Relaxed surfaces of TlGeAsO6 (P321)

Miller indices refer to the conventional cell with roughly a = 8.5 Å, c = 4.7 Å. A slab's termination, or an adsorbate's site, needn't be the most stable one. Unless it was free, the lattice is the bulk crystal's, which may come from another functional.

A (11-21) slab (12 As, 12 Ge, 72 O and 12 Tl atoms), relaxed in r2SCAN+rVV10 with the first 44 atoms held:
108
Lattice="9.6491 0 0 -1.3675 9.5517 0 0 0 26.7338" pbc="T T F"
O -0.435 5.36 11.094
Tl 7.34 4.328 11.334
Tl 3.244 7.879 11.334
O 5.354 8.598 11.252
O 1.397 6.667 11.64
Tl 0.94 1.084 11.695
O 8.613 0.243 11.848
O 5.184 3.709 11.791
Ge 4.557 1.922 11.872
Ge 1.256 4.784 11.872
Ge 6.862 7.915 12.189
O 3.944 0.125 12.311
O 6.257 6.119 12.261
O 0.443 3.144 12.391
O 6.364 1.479 12.453
As 4.609 5.316 12.501
O -0.943 7.619 12.552
O 2.937 4.56 12.72
O 4.01 6.895 13.253
O 7.752 3.886 13.48
O 1.695 0.517 13.63
O 4.003 1.985 13.691
O 0.562 5.072 13.67
O 6.402 8.482 13.939
As 3.443 0.262 14.053
As -0.202 3.477 14.09
O 5.171 4.791 14.182
O 1.869 8.018 14.234
O 9.026 1.704 14.392
Tl 6.917 0.985 14.474
Tl -0.005 6.986 14.474
Tl 3.244 3.742 14.836
O 3.702 9.325 14.78
O 7.489 6.367 14.931
O 1.269 2.901 14.989
Ge 6.862 4.58 15.012
Ge 3.561 7.442 15.012
Ge 0.885 1.021 15.329
O -1.087 8.778 15.401
O 6.248 2.783 15.452
O 2.748 5.802 15.531
O 8.669 4.137 15.593
As 6.914 7.974 15.641
O 2.729 0.725 15.692
O 1.751 8.179 7.245
O 4.229 9.138 7.154
O 5.338 4.923 7.261
O 7.903 5.723 7.288
O 6.72 2.672 7.434
O 1.73 3.414 7.777
As 6.919 4.396 7.777
O -0.858 9.131 7.87
As 3.385 7.876 7.959
Tl 5.017 1.538 8.063
O 3.063 6.124 8.121
Tl 0.769 5.192 8.229
Tl 7.174 7.827 8.302
O 8.645 3.67 8.402
O 2.871 1.187 8.484
O 5.1 7.222 8.646
Ge 0.759 8.886 8.613
Ge 4.584 5.341 8.931
Ge 8.733 2.066 9.074
O 4.017 3.522 9.068
O 0.24 6.983 9.126
O 7.808 0.523 9.191
As 2.393 2.813 9.328
O 6.378 4.798 9.422
O 2.732 8.579 9.403
O 0.744 1.851 9.622
O 1.723 4.277 10.188
O 5.498 1.284 10.304
O 7.675 7.417 10.462
O 0.338 8.86 10.502
O 7.946 2.38 10.668
O 4.129 5.855 10.765
As -0.24 7.16 10.905
As 7.112 0.781 10.969
O 2.917 2.119 10.982
O 5.217 7.235 15.886
O 6.281 9.534 16.341
O 0.382 6.483 16.597
O 4.102 3.053 16.661
O 6.291 4.72 16.807
O 2.763 7.805 16.834
O 0.322 1.491 16.992
As 5.893 2.978 17.283
As 2.088 6.168 17.324
O 7.467 7.508 17.314
O 5.576 1.122 17.62
O 1.666 4.316 17.569
Tl 3.531 0.153 17.734
O 7.454 2.575 17.925
Tl -0.522 3.917 17.882
Ge 6.973 0.075 18
Tl 5.599 6.363 18.059
Ge -0.466 7.11 18.115
Ge 3.312 3.545 18.201
O 3.553 5.5 18.196
As 0.241 0.904 18.595
O -0.123 9.003 18.581
O 2.753 1.902 18.703
O 4.841 8.245 18.722
O 5.081 3.528 18.8
O 1.283 6.847 18.761
O 8.394 5.738 18.888
O 8.394 0.183 19.036
O 0.279 2.293 19.493

A (30-32) slab (21 As, 21 Ge, 126 O and 21 Tl atoms), relaxed in r2SCAN+rVV10 with the first 79 atoms held:
189
Lattice="8.4182 0 0 0 20.3161 0 0 0 26.9372" pbc="T T F"
O 7.037 18.643 11.276
O 4.289 11.745 11.399
O 1.301 18.545 11.372
O 4.528 4.96 11.472
O 1.274 5.252 11.523
O 7.116 5.287 11.489
O 1.129 11.676 11.527
Ge 1.261 3.358 11.605
O 4.238 18.67 11.645
Tl 2.644 20.313 11.581
As 4.209 3.201 11.796
As 0 6.568 11.776
Tl 3.129 6.568 11.776
As 4.209 9.934 11.756
Ge 1.687 16.726 11.776
Ge 1.261 9.777 11.947
O 4.238 14.781 11.908
O 1.129 1.459 12.026
O 1.274 7.884 12.029
Tl 2.644 13.139 11.971
O 7.116 7.848 12.064
O 4.528 8.175 12.08
O 4.289 1.39 12.154
O 1.301 14.907 12.181
O 7.037 14.808 12.277
O 6.97 1.063 12.411
O 2.761 3.556 12.834
O 2.828 10.127 12.968
O 0.079 3.229 13.091
O 5.51 10.028 13.064
O 5.338 3.16 13.219
O 0.319 16.76 13.165
O 2.907 17.087 13.181
O 5.483 17.052 13.216
O 0.028 10.154 13.337
Tl 6.854 11.797 13.274
Ge 5.47 15.158 13.298
As 0 1.418 13.449
Ge 5.896 8.21 13.469
As 0 15.001 13.489
As 4.209 18.368 13.469
Tl 7.338 18.368 13.469
Ge 5.47 1.261 13.64
O 0.028 6.265 13.6
Tl 6.854 4.623 13.664
O 5.338 13.259 13.718
O 5.483 19.684 13.722
O 0.079 13.19 13.846
O 2.907 19.648 13.756
O 0.319 19.975 13.773
O 5.51 6.391 13.873
O 2.828 6.292 13.969
O 2.761 12.863 14.103
O 6.97 15.356 14.526
O 7.037 1.611 14.66
O 1.301 1.512 14.756
O 4.289 15.029 14.783
O 4.528 8.244 14.857
O 1.274 8.536 14.908
O 7.116 8.571 14.874
O 1.129 14.96 14.911
O 4.238 1.638 15.029
Tl 2.644 3.28 14.966
Ge 1.261 6.642 14.99
As 4.209 13.218 15.141
As 4.209 6.485 15.181
As 0 9.852 15.161
Tl 3.129 9.852 15.161
Ge 1.687 20.01 15.161
Ge 1.261 13.061 15.332
O 4.238 18.065 15.292
O 1.129 4.743 15.41
O 7.116 11.132 15.448
O 1.274 11.167 15.414
Tl 2.644 16.423 15.356
O 4.289 4.674 15.539
O 4.528 11.459 15.465
O 1.301 18.191 15.565
O 7.037 18.092 15.661
O 2.914 19.691 7.186
O 2.431 6.387 7.531
O 1.23 1.492 7.647
O 4.667 7.948 7.665
O 1.298 14.878 7.711
O 4.577 1.368 7.854
O 1.156 4.125 7.98
O 1.366 8.958 8.076
O 7.171 2.214 8.203
Tl 2.953 2.806 8.244
Tl 2.478 16.806 8.196
Ge 1.437 20.195 8.238
As 4.055 6.581 8.405
O 4.116 15.524 8.368
As 4.128 20.104 8.421
Tl 3.046 10.126 8.493
O 4.329 11.707 8.479
O 1.069 18.366 8.455
As 8.164 3.489 8.62
O 4.366 4.86 8.587
Ge 1.482 7.346 8.697
O 7.12 4.829 8.786
O 1.32 11.8 8.766
Ge 1.581 13.59 8.781
O 4.296 18.353 8.771
O 7.055 11.54 8.868
O 6.965 18.02 8.991
O 2.773 0.244 9.476
O 0.13 20.163 9.63
O 5.466 6.668 9.718
O 2.963 7.175 9.723
O 5.38 20.153 9.746
O 0.074 7.031 9.782
Ge 5.494 11.915 9.847
O 5.489 13.865 9.762
Tl 6.729 8.465 9.86
O 0.2 13.534 9.944
O 2.939 13.814 9.904
As 8.339 18.396 10.017
Ge 5.84 4.92 10.081
As 8.343 11.67 10.084
As 4.189 15.179 10.102
Tl 7.242 15.165 10.07
Tl 6.88 1.283 10.222
Ge 5.519 18.28 10.196
O 0.083 3.017 10.278
O 5.293 9.944 10.263
O 0.34 16.648 10.331
O 2.874 16.401 10.44
O 5.481 16.425 10.433
O 2.819 3.038 10.547
O 5.506 3.104 10.472
O 0.021 9.881 10.476
O 2.756 9.64 10.707
O 6.92 12.044 11.159
O 6.92 4.375 15.778
O 2.756 6.779 16.23
O 2.819 13.381 16.39
O 2.874 0.018 16.497
O 0.021 6.538 16.461
O 5.506 13.316 16.465
O 5.481 20.31 16.504
O 0.34 20.087 16.607
O 5.293 6.475 16.674
O 0.083 13.402 16.66
Tl 6.88 15.136 16.716
Ge 5.519 18.456 16.741
As 4.189 1.24 16.835
Tl 7.242 1.254 16.867
As 8.343 4.749 16.853
Ge 5.84 11.499 16.856
As 8.339 18.339 16.92
O 2.939 2.605 17.033
O 0.2 2.885 16.993
Ge 5.494 4.504 17.09
Tl 6.729 7.955 17.077
O 5.489 2.555 17.175
O 2.963 9.244 17.214
O 0.074 9.388 17.155
O 5.466 9.752 17.219
O 5.38 16.582 17.191
O 0.13 16.572 17.307
O 2.773 16.175 17.462
O 6.965 18.715 17.946
O 7.055 4.88 18.069
Ge 1.581 2.829 18.157
O 1.32 4.619 18.171
Ge 1.482 9.073 18.241
O 7.12 11.59 18.151
O 4.296 18.383 18.166
O 4.366 11.559 18.35
As 8.164 12.93 18.317
Tl 3.046 6.293 18.444
O 4.329 4.712 18.458
As 4.055 9.838 18.532
As 4.128 16.632 18.516
O 1.069 18.369 18.483
O 4.116 0.895 18.569
Tl 2.953 13.613 18.693
O 7.171 14.205 18.734
Ge 1.437 16.54 18.699
Tl 2.478 19.929 18.741
O 1.366 7.461 18.861
O 1.156 12.294 18.957
O 4.577 15.051 19.083
O 1.298 1.541 19.226
O 4.667 8.471 19.272
O 1.23 14.927 19.291
O 2.431 10.033 19.406
O 2.914 17.044 19.751

A (10-11) slab (9 As, 9 Ge, 54 O and 9 Tl atoms), relaxed in r2SCAN+rVV10 with the first 33 atoms held:
81
Lattice="8.4182 0 0 4.2091 8.6827 0 0 0 26.204" pbc="T T F"
O 2.828 5.82 10.925
Ge 5.896 3.842 11.043
O 5.51 5.705 11
O 5.51 1.979 11.085
O 2.828 1.864 11.16
O 8.447 5.775 11.293
Tl 6.854 7.398 11.55
Ge 1.261 2.008 12.229
O 1.129 0.064 12.271
As 4.209 1.816 12.386
O 4.528 3.605 12.411
O 8.498 8.654 12.384
O 7.116 3.922 12.491
O 9.692 3.881 12.518
O 11.179 8.282 12.572
Tl 3.129 5.122 13.022
As 8.418 5.122 13.022
O 2.761 1.963 13.473
O 9.692 6.364 13.527
O 7.116 6.323 13.554
O 4.528 6.64 13.634
O 8.498 1.591 13.661
As 4.209 8.428 13.659
O 5.338 1.499 13.773
Ge 9.679 8.237 13.816
Tl 6.854 2.847 14.494
O 8.447 4.47 14.752
O 11.247 8.381 14.885
O 5.51 4.54 15.044
Ge 5.896 6.403 15.002
O 5.51 8.266 14.96
O 2.828 4.425 15.119
O 8.447 8.336 15.252
O 6.919 7.965 7.229
O 8.133 3.364 7.408
Tl 6.764 4.816 7.706
O 4.613 0.883 8.134
O 5.315 6.171 8.188
O 8.51 6.197 8.287
O 1.319 1.409 8.377
Ge 5.611 8.246 8.443
O 11.188 5.784 8.548
As 8.332 7.965 8.469
O 7.221 1.379 8.731
Tl 3.198 2.406 9.033
As 8.341 2.645 9.103
O 9.726 3.821 9.454
O 4.534 4.025 9.573
As 4.144 5.83 9.628
O 4.367 7.706 9.641
O 7.008 8.229 9.62
O 7.137 3.871 9.739
Ge 9.742 5.704 9.762
O 9.55 7.638 9.768
Tl 6.899 0.314 10.541
O 8.558 1.947 10.811
Tl 2.635 1.31 15.464
Ge 9.717 4.511 16.294
O 4.342 2.525 16.383
O 9.589 2.609 16.358
As 4.158 4.391 16.412
O 9.681 6.423 16.433
O 7.086 6.472 16.366
O 7.086 2.174 16.471
O 4.567 6.173 16.458
As 8.368 7.618 16.95
Tl 11.44 7.569 16.971
O 2.922 0.258 17.413
O 8.593 0.439 17.439
O 2.776 4.541 17.49
O 5.463 0.213 17.555
Ge 5.685 2.08 17.563
O 8.467 4.143 17.729
As 8.432 2.342 17.772
O 5.349 4.027 17.848
Tl 6.664 5.594 18.442
Ge 1.548 0.162 18.562
O 8.29 6.951 18.573
O 6.981 2.159 18.856
O 1.265 1.886 19.013
O 5.512 7.351 19.339

A (03-32) slab (21 As, 21 Ge, 126 O and 21 Tl atoms), relaxed in r2SCAN+rVV10 with the first 81 atoms held:
189
Lattice="8.4182 0 0 0 20.3161 0 0 0 27.1993" pbc="T T F"
O 5.657 2.136 11.501
O 2.935 15.297 11.538
O 5.511 15.332 11.504
Ge 7.157 3.358 11.736
O 8.39 8.4 11.66
O 5.59 8.768 11.698
Tl 5.774 20.313 11.712
O 8.339 1.869 11.821
O 2.908 8.669 11.794
O 8.099 15.339 11.831
O 3.08 1.739 11.886
As 4.209 3.162 11.887
As 0 6.568 11.907
Tl 5.289 6.568 11.907
As 4.209 9.973 11.927
O 3.08 11.396 11.929
Ge 6.732 16.726 11.907
O 2.908 4.467 12.021
O 8.339 11.266 11.994
O 8.099 18.112 11.984
O 5.59 4.368 12.117
Ge 7.157 9.777 12.078
Tl 5.774 13.139 12.102
O 8.39 4.736 12.155
O 5.657 11 12.314
O 5.511 18.119 12.311
O 2.935 18.154 12.277
O 1.302 6.816 13.196
O 7.144 6.781 13.23
O 1.448 13.936 13.193
O 1.381 0.251 13.39
Tl 1.565 11.797 13.405
Ge 2.948 15.158 13.429
O 4.181 20.2 13.352
O 7.117 0.153 13.486
O 3.89 6.823 13.523
O 4.13 13.669 13.513
As 0 1.457 13.62
O 7.289 2.88 13.621
Ge 2.522 8.21 13.6
O 7.289 13.539 13.578
As 0 14.962 13.58
Tl 1.08 18.368 13.6
As 4.209 18.368 13.6
O 4.13 2.75 13.686
O 3.89 9.596 13.676
O 7.117 16.266 13.713
Ge 2.948 1.261 13.771
Tl 1.565 4.623 13.795
O 1.381 16.168 13.809
O 4.181 16.536 13.847
O 1.448 2.484 14.006
O 1.302 9.603 14.003
O 7.144 9.638 13.969
O 5.657 5.419 14.885
O 2.935 18.581 14.923
O 5.511 18.616 14.888
O 8.39 11.683 15.044
Tl 5.774 3.28 15.097
Ge 7.157 6.642 15.121
O 5.59 12.051 15.083
O 8.339 5.153 15.205
O 2.908 11.953 15.178
O 8.099 18.623 15.216
O 3.08 5.023 15.27
As 4.209 6.446 15.272
As 0 9.852 15.292
Tl 5.289 9.852 15.292
As 4.209 13.257 15.312
O 3.08 14.68 15.314
Ge 6.732 20.01 15.292
O 8.099 1.08 15.368
O 2.908 7.75 15.405
O 8.339 14.55 15.379
O 5.59 7.652 15.501
O 8.39 8.02 15.54
Ge 7.157 13.061 15.463
Tl 5.774 16.423 15.487
O 2.935 1.122 15.661
O 5.511 1.087 15.695
O 5.657 14.284 15.698
O 7.235 3.259 7.481
O 5.447 18.788 7.591
O 5.571 12.24 7.931
O 3.647 1.066 8.17
O 5.6 5.901 8.173
O 3.12 8.053 8.179
O 7.768 14.775 8.241
O 6.084 0.704 8.285
O 8.248 5.635 8.262
O 2.993 5.402 8.385
O 8.191 8.231 8.429
O 8.174 12.011 8.448
Tl 5.79 16.842 8.358
O 8.312 18.797 8.442
As 4.282 19.801 8.439
O 2.922 18.764 8.466
O 0.442 1.392 8.617
Tl 5.278 2.712 8.554
As 4.131 6.769 8.614
Tl 5.837 10.25 8.579
Ge 6.835 13.32 8.603
Ge 7.678 0.122 8.653
As 8.149 4.018 8.693
Ge 7.065 6.97 8.833
O 5.593 8.142 8.848
O 5.313 14.866 8.877
O 2.761 14.915 9.007
O 1.251 3.715 9.503
Tl 1.503 8.465 9.716
O 1.568 10.662 9.73
Tl 0.83 15.025 9.887
O 7.031 3.634 9.956
O 4.169 16.952 9.981
O 3.88 3.497 10.083
Ge 2.555 5.009 10.131
O 4.143 10.463 10.09
As 0.038 11.638 10.149
O 1.355 17.214 10.069
O 7.104 17.199 10.104
O 7.309 10.249 10.196
Ge 2.928 11.906 10.239
As 4.029 15.115 10.195
As 0.061 18.416 10.249
O 4.343 19.644 10.198
Tl 1.665 1.37 10.326
O 3.887 6.416 10.328
Ge 2.916 18.23 10.338
O 7.153 12.979 10.386
O 4.183 13.212 10.385
O 7.454 19.959 10.382
O 1.374 12.869 10.481
O 1.295 6.33 10.594
O 7.095 6.415 10.595
O 1.519 19.496 10.611
O 7.095 10.005 16.604
O 1.295 10.089 16.605
O 1.519 17.239 16.588
O 1.374 3.55 16.718
O 4.183 3.207 16.814
O 7.153 3.44 16.813
O 7.454 16.777 16.817
O 3.887 10.003 16.871
Tl 1.665 15.049 16.873
As 0.061 18.319 16.95
Ge 2.916 18.505 16.861
As 4.029 1.304 17.004
Ge 2.928 4.513 16.961
O 7.309 6.17 17.003
O 4.343 17.092 17.001
As 0.038 4.781 17.05
O 4.143 5.956 17.109
Ge 2.555 11.41 17.068
O 3.88 12.922 17.116
O 1.355 19.522 17.13
O 7.104 19.536 17.095
O 7.031 12.785 17.243
O 4.169 19.784 17.218
Tl 0.83 1.394 17.312
O 1.568 5.758 17.469
Tl 1.503 7.954 17.483
O 1.251 12.704 17.696
O 2.761 1.504 18.193
O 5.313 1.553 18.323
O 5.593 8.278 18.352
Ge 7.065 9.449 18.367
As 8.149 12.401 18.506
Ge 7.678 16.297 18.546
Ge 6.835 3.099 18.596
Tl 5.837 6.17 18.62
As 4.131 9.65 18.585
Tl 5.278 13.707 18.646
O 0.442 15.027 18.582
O 2.922 17.971 18.734
O 8.174 4.408 18.751
O 8.191 8.188 18.771
O 2.993 11.018 18.815
As 4.282 16.934 18.76
O 8.312 17.938 18.758
Tl 5.79 19.893 18.842
O 8.248 10.784 18.937
O 6.084 15.715 18.914
O 7.768 1.645 18.959
O 3.12 8.366 19.02
O 5.6 10.518 19.026
O 3.647 15.353 19.029
O 5.571 4.179 19.268
O 5.447 17.947 19.608
O 7.235 13.16 19.718

A (10-10) slab (6 As, 6 Ge, 36 O and 6 Tl atoms), relaxed in r2SCAN+rVV10:
54
Lattice="4.7157 0 0 0 8.4182 0 0 0 28.5915" pbc="T T F"
O 1.479 7.235 7.103
O 1.777 3.992 7.257
O 0.999 1.221 7.651
Tl 0.423 5.629 7.924
Ge 1.834 2.672 8.319
As 2.016 8.349 8.335
O 3.123 1.399 8.715
O 3.262 7.217 9.042
O 3.89 4.353 9.072
O 1.186 8.092 9.844
O 1.063 2.861 9.943
O 1.301 5.482 10.006
Tl 4.508 1.177 10.614
As 0.025 4.306 10.635
Ge 2.419 6.756 10.692
O 3.527 3.049 11.336
O 3.725 5.616 11.378
O 3.362 8.144 11.609
O 1.043 4.174 12.15
O 1.427 7.103 12.298
O 1.34 1.392 12.368
Ge 2.313 2.975 12.811
As 2.348 0.04 13.1
Tl 0.011 5.809 13.411
O 3.359 1.505 13.508
O 3.314 4.181 13.922
O 3.392 7.356 14.111
O 1.323 3.147 14.48
O 1.402 8.39 14.67
O 1.357 5.714 15.084
Tl 4.705 1.6 15.181
As 2.367 4.25 15.492
Ge 2.403 7.184 15.78
O 3.376 5.601 16.224
O 3.289 2.894 16.294
O 3.673 8.383 16.441
O 1.354 3.935 16.983
O 0.991 1.406 17.213
O 1.188 7.258 17.256
Ge 2.297 2.546 17.899
As 4.691 0.097 17.956
Tl 0.207 5.386 17.978
O 3.415 1.272 18.585
O 3.653 7.07 18.648
O 3.53 3.883 18.747
O 0.826 0.143 19.519
O 1.454 3.008 19.549
O 1.593 5.608 19.877
As 2.699 4.14 20.256
Ge 2.882 6.881 20.272
Tl 4.292 1.419 20.668
O 3.716 5.43 20.94
O 2.939 8.201 21.335
O 3.237 3.026 21.488

A (03-32) slab (21 As, 21 Ge, 126 O and 21 Tl atoms), relaxed in r2SCAN+rVV10:
189
Lattice="8.4182 0 0 0 20.3161 0 0 0 25.3665" pbc="T T F"
O 7.979 4.136 6.544
Tl 4.882 3.335 6.727
O 5.63 18.744 6.826
O 4.625 12.083 7.077
O 3.392 0.895 7.185
O 5.611 5.938 7.259
O 3.161 8.092 7.311
O 5.841 0.754 7.367
O 8.298 7.673 7.381
O 3.29 12.039 7.362
O 7.736 12.112 7.423
Tl 5.771 16.736 7.449
O 2.994 5.449 7.527
O 8.11 15.018 7.516
O 8.402 19.007 7.507
As 4.378 19.814 7.536
Tl 5.591 10.21 7.563
O 5.504 14.633 7.583
O 3.119 18.609 7.551
Ge 7.418 0.141 7.748
O 0.122 1.574 7.674
As 4.13 6.796 7.816
As 8.323 3.362 7.914
Ge 7.017 13.724 7.866
Ge 6.915 6.977 8.065
O 5.541 8.125 8.167
O 2.976 14.985 8.247
O 1.439 3.518 8.7
O 1.369 10.603 8.685
Tl 1.468 8.42 8.751
Tl 2.133 1.275 8.942
O 3.957 3.554 9.144
O 7.121 3.582 9.07
O 1.408 17.296 9.121
O 7.156 10.244 9.171
O 4.057 10.369 9.223
As 8.344 11.603 9.16
Ge 2.916 11.889 9.21
Tl 1.045 15.081 9.165
O 4.272 16.944 9.215
O 7.143 17.274 9.164
Ge 2.637 4.952 9.284
As 0.11 18.505 9.3
O 4.343 19.707 9.31
O 1.32 12.819 9.4
Ge 2.989 18.265 9.401
O 3.945 6.403 9.509
O 7.413 19.991 9.467
O 1.269 6.279 9.633
O 7.19 13.048 9.552
As 4.026 15.158 9.59
O 1.573 19.587 9.633
O 7.059 6.332 9.73
O 4.16 13.302 9.712
O 5.619 15.29 10.438
O 5.674 2.105 10.546
O 8.352 8.377 10.621
O 3.056 1.727 10.811
O 2.793 8.665 10.824
O 8.368 1.903 10.901
As 4.222 3.151 10.863
Ge 7.165 3.313 10.907
O 5.54 8.706 10.851
O 2.888 15.4 10.864
O 8.192 15.396 10.91
Tl 5.808 20.309 10.884
As 0.016 6.598 10.992
As 4.125 9.892 10.958
O 8.337 11.16 10.972
O 3.004 11.375 11.024
Ge 6.817 16.754 10.961
O 8.174 18.15 11.047
O 2.908 4.456 11.073
Ge 7.111 9.743 11.089
O 5.594 4.324 11.247
Tl 5.308 6.505 11.222
O 8.376 4.77 11.256
Tl 5.706 13.086 11.261
O 2.98 18.194 11.344
O 5.593 10.942 11.381
O 5.569 18.101 11.417
O 1.282 6.828 12.256
O 1.46 13.932 12.341
O 1.374 0.237 12.383
O 7.18 6.81 12.364
O 4.197 20.196 12.411
Tl 1.498 11.795 12.486
O 7.143 0.151 12.607
O 4.112 2.681 12.646
O 3.793 6.834 12.648
O 7.292 13.544 12.607
Ge 2.911 1.241 12.681
As 0.033 1.448 12.666
Ge 2.463 8.21 12.683
O 3.793 9.585 12.718
O 4.112 13.738 12.721
As 0.033 14.971 12.7
Ge 2.911 15.178 12.686
Tl 1.142 18.368 12.683
As 4.229 18.368 12.683
O 7.292 2.875 12.76
O 7.143 16.269 12.759
Tl 1.498 4.624 12.881
O 1.46 2.487 13.026
O 7.18 9.609 13.003
O 1.374 16.182 12.984
O 4.197 16.539 12.955
O 1.282 9.591 13.111
O 5.569 18.634 13.949
O 5.593 5.477 13.985
O 2.98 18.541 14.023
Tl 5.706 3.334 14.105
Tl 5.308 9.914 14.145
O 8.376 11.649 14.11
O 5.594 12.095 14.119
O 3.004 5.044 14.342
Ge 7.111 6.677 14.277
O 2.908 11.963 14.294
O 8.174 18.586 14.319
O 8.337 5.259 14.394
As 4.125 6.527 14.408
As 0.016 9.821 14.375
Ge 6.817 19.982 14.406
O 2.888 1.02 14.503
O 8.192 1.023 14.457
O 5.54 7.713 14.516
O 2.793 7.754 14.543
Ge 7.165 13.106 14.459
As 4.222 13.268 14.503
O 8.368 14.516 14.466
Tl 5.808 16.427 14.482
O 3.056 14.692 14.556
O 8.352 8.042 14.745
O 5.674 14.314 14.82
O 5.619 1.129 14.929
O 7.059 10.087 15.637
O 4.16 3.117 15.654
O 1.269 10.14 15.734
O 1.573 17.148 15.733
As 4.026 1.261 15.776
O 7.19 3.371 15.815
O 3.945 10.016 15.857
O 7.413 16.744 15.9
O 1.32 3.601 15.967
Ge 2.989 18.47 15.965
O 4.057 6.05 16.143
Ge 2.637 11.467 16.082
O 4.343 17.029 16.056
As 0.11 18.23 16.066
Tl 1.045 1.338 16.202
Ge 2.916 4.531 16.157
As 8.344 4.816 16.207
O 7.156 6.175 16.196
O 3.957 12.865 16.223
O 1.408 19.439 16.245
O 7.143 19.461 16.202
O 4.272 19.792 16.151
O 7.121 12.838 16.296
Tl 2.133 15.144 16.424
Tl 1.468 7.999 16.615
O 1.369 5.816 16.681
O 1.439 12.901 16.667
O 2.976 1.434 17.119
O 5.541 8.294 17.2
Ge 6.915 9.442 17.301
Ge 7.017 2.696 17.5
As 8.323 13.057 17.452
As 4.13 9.624 17.55
Ge 7.418 16.278 17.618
O 0.122 14.845 17.693
O 5.504 1.786 17.783
Tl 5.591 6.21 17.804
O 2.994 10.971 17.84
As 4.378 16.921 17.831
O 3.119 18.127 17.816
O 8.11 1.401 17.851
O 7.736 4.307 17.944
O 8.402 17.729 17.86
Tl 5.771 19.999 17.917
O 3.29 4.38 18.004
O 8.298 8.746 17.985
O 5.841 15.665 18
O 3.161 8.328 18.055
O 5.611 10.481 18.107
O 3.392 15.525 18.181
O 4.625 4.337 18.289
O 5.63 17.991 18.54
Tl 4.882 13.084 18.639
O 7.979 12.284 18.823

A (10-11) slab (9 As, 9 Ge, 54 O and 9 Tl atoms), relaxed in r2SCAN+rVV10 with the first 35 atoms held:
81
Lattice="8.4182 0 0 4.2091 8.6827 0 0 0 26.1664" pbc="T T F"
O 1.129 0.064 11.047
Ge 1.261 2.008 11.005
As 4.209 1.816 11.162
O 4.528 3.605 11.187
O 8.498 8.654 11.16
O 7.116 3.922 11.267
O 9.692 3.881 11.293
O 11.179 8.282 11.347
Tl 3.129 5.122 11.798
As 8.418 5.122 11.798
O 2.761 1.963 12.249
O 7.116 6.323 12.33
O 9.692 6.364 12.303
O 8.498 1.591 12.437
O 4.528 6.64 12.41
As 4.209 8.428 12.435
O 5.338 1.499 12.549
Ge 9.679 8.237 12.591
Tl 6.854 2.847 13.27
O 8.447 4.47 13.528
O 5.51 8.266 13.736
O 11.247 8.381 13.661
O 5.51 4.54 13.82
Ge 5.896 6.403 13.778
O 2.828 4.425 13.895
O 8.447 8.336 14.028
Tl 2.644 1.277 14.286
O 9.547 2.625 15.007
Ge 9.679 4.569 14.964
O 4.289 2.532 15.119
As 4.209 4.378 15.121
O 4.528 6.166 15.146
O 7.116 6.484 15.226
O 6.97 2.161 15.307
O 9.692 6.442 15.253
O 4.325 0.716 6.589
O 1.11 1.97 7.023
O 8.314 6.358 7.207
O 11.054 5.788 7.361
O 7.177 1.562 7.496
As 8.309 8.05 7.541
Tl 3.052 2.416 7.69
As 8.327 2.739 8.077
O 4.407 4.019 8.276
O 7.058 3.908 8.44
O 9.541 4.003 8.375
O 4.47 7.374 8.389
O 6.935 8.448 8.416
As 3.941 5.752 8.54
Ge 9.577 5.787 8.534
O 9.592 7.746 8.695
Tl 7.194 0.144 9.153
O 8.496 1.946 9.661
Ge 5.873 3.772 9.798
O 5.374 5.545 9.771
O 11.097 5.785 9.767
O 5.51 1.943 9.854
O 2.819 1.973 9.949
O 8.394 5.847 10.095
Tl 6.713 7.295 10.209
As 8.449 7.652 15.673
Tl 11.592 7.796 15.676
O 2.994 0.168 16.243
O 5.482 0.177 16.257
O 0.364 0.584 16.287
O 2.636 4.576 16.328
As 8.375 2.399 16.446
O 8.468 4.21 16.443
Ge 5.553 2.039 16.592
O 5.24 4.099 16.637
Tl 6.527 5.721 17.284
O 8.571 6.772 17.434
Ge 1.691 0.297 17.452
Ge 10.179 5.938 17.626
O 7.091 2.234 17.658
O 11.497 7.013 17.676
O 1.402 2.024 17.828
O 4.421 1.89 18.014
Tl 3.148 3.382 18.366
O 5.896 7.552 18.385
O 10.218 4.8 18.958
